Relaxed surfaces of CeRuPN (P4/nmm)

Miller indices refer to the conventional cell with roughly a = 4.0 Å, c = 8.2 Å. A slab's termination, or an adsorbate's site, needn't be the most stable one. Unless it was free, the lattice is the bulk crystal's, which may come from another functional.

A (001) slab (2 Ce, 2 N, 2 P and 2 Ru atoms), relaxed in RPBE with the first 2 atoms held:
8
Lattice="4.042 0 0 0 4.042 0 0 0 21.9993" pbc="T T F"
Ce 1.011 1.011 9.994
P 3.032 3.032 11.879
Ce 3.032 3.032 7.827
N 3.032 1.011 8.762
N 1.011 3.032 8.762
Ru 3.032 1.011 12.999
Ru 1.011 3.032 12.999
P 1.011 1.011 14.129

A (001) slab (2 Ce, 2 N, 2 P and 2 Ru atoms), relaxed in RPBE with the first 4 atoms held:
8
Lattice="4.042 0 0 0 4.042 0 0 0 21.9993" pbc="T T F"
Ce 3.032 3.032 6.577
N 3.032 1.011 7.512
N 1.011 3.032 7.512
Ce 1.011 1.011 8.744
P 3.032 3.032 10.401
Ru 3.032 1.011 11.554
Ru 1.011 3.032 11.554
P 1.011 1.011 12.682

A (001) slab (2 Ce, 2 N, 2 P and 2 Ru atoms), relaxed in RPBE with the first 4 atoms held:
8
Lattice="4.042 0 0 0 4.042 0 0 0 21.9993" pbc="T T F"
P 1.011 1.011 6.62
Ru 3.032 1.011 7.751
Ru 1.011 3.032 7.751
P 3.032 3.032 8.871
Ce 1.011 1.011 10.519
N 3.032 1.011 11.789
N 1.011 3.032 11.789
Ce 3.032 3.032 12.686

A (001) slab with H added as an adsorbate (4 Ce, 1 H, 4 N, 4 P and 4 Ru atoms), relaxed in RPBE with the first 8 atoms held:
17
Lattice="4.042 4.042 0 -4.042 4.042 0 0 0 21.9993" pbc="T T F"
Ce -1.011 3.032 6.577
Ce 3.032 3.032 6.577
N -1.011 1.011 7.512
N -3.032 3.032 7.512
N 1.011 3.032 7.512
N -1.011 5.053 7.512
Ce 1.011 1.011 8.744
Ce 1.011 5.053 8.744
P -1.01 3.031 10.451
P 3.032 3.031 10.451
Ru 1.011 3.053 11.608
Ru -0.989 5.052 11.608
Ru 3.01 5.052 11.608
Ru 1.011 7.052 11.608
P 1.011 1.01 12.69
P 1.011 5.052 12.787
H 1.011 1.01 14.123
